Relaxed point defects in Hf8C2O (C2/m)

Each is one defect in a periodic cell, named by the atoms that it adds and removes. Nearby atoms may have rearranged, and its site needn't be the most stable one. Unless it was free, the lattice is the bulk crystal's, which may come from another functional.

One interstitial C atom (C13Hf48O6), relaxed in r2SCAN with the lattice free:
67
Lattice="-0.1012 -0.0067 9.7377 -4.9473 -11.4682 -4.8658 0.4095 -23.0219 -19.4565" pbc="T T T"
Hf -3.497 -30.559 -20.671
Hf -3.711 -28.429 -18.273
C -3.488 -30.629 -18.228
C -1.052 -24.855 -18.202
Hf -2.928 -27.067 -15.855
Hf -0.813 -24.712 -15.915
Hf -3.544 -30.555 -15.807
Hf -0.594 -21.404 -15.777
O -4.6 -34.378 -14.62
O 0.349 -23.041 -14.611
C -3.547 -30.629 -13.357
Hf -3.763 -28.438 -13.398
Hf -3.567 -25.195 -13.443
C -3.599 -22.971 -13.367
Hf -3.802 -20.768 -13.417
Hf -0.807 -19.26 -13.408
Hf -1.442 -22.896 -13.342
Hf -2.974 -27.055 -11.009
Hf -3.679 -22.864 -10.964
Hf -0.637 -21.407 -10.979
Hf -3.029 -19.333 -11.007
C -0.866 -19.21 -10.99
Hf -0.924 -16.99 -10.909
Hf -0.913 -24.726 -10.793
O 0.225 -15.356 -9.738
Hf -3.484 -25.151 -8.577
Hf -3.681 -17.507 -8.575
C -3.666 -22.932 -8.495
Hf -1.501 -22.707 -8.477
Hf -3.901 -20.747 -8.541
Hf -0.863 -19.258 -8.538
C -3.748 -15.277 -8.498
Hf -1.576 -15.158 -8.47
Hf -0.93 -11.605 -8.54
Hf -3.077 -19.343 -6.146
C -0.915 -19.215 -6.111
Hf -3.788 -15.229 -6.082
Hf -0.751 -13.74 -6.069
Hf -3.162 -11.686 -6.14
C -0.993 -11.552 -6.121
Hf -3.731 -22.88 -6.046
Hf -0.974 -16.995 -6.035
Hf -1.054 -9.33 -6.045
O -4.876 -19.161 -4.87
O 0.185 -15.351 -4.864
O 0.111 -7.682 -4.878
Hf -3.704 -17.519 -3.711
Hf -0.977 -11.59 -3.679
Hf -3.786 -9.821 -3.712
C -3.798 -15.295 -3.626
Hf -1.624 -15.134 -3.609
Hf -4.098 -13.096 -3.65
Hf -1.692 -7.492 -3.606
Hf -3.205 -11.656 -1.282
C -1.039 -11.552 -1.259
C -1.108 -3.903 -1.258
Hf -3.829 -15.25 -1.191
Hf -0.816 -13.742 -1.208
Hf -1.094 -9.33 -1.172
Hf -0.887 -6.094 -1.216
Hf -4.059 -13.094 1.182
Hf -3.854 -9.833 1.16
Hf -1.109 -4.012 1.205
Hf -1.734 -7.509 1.258
C -1.167 -3.916 3.632
Hf -0.946 -6.096 3.672
Hf -1.169 -3.932 6.066
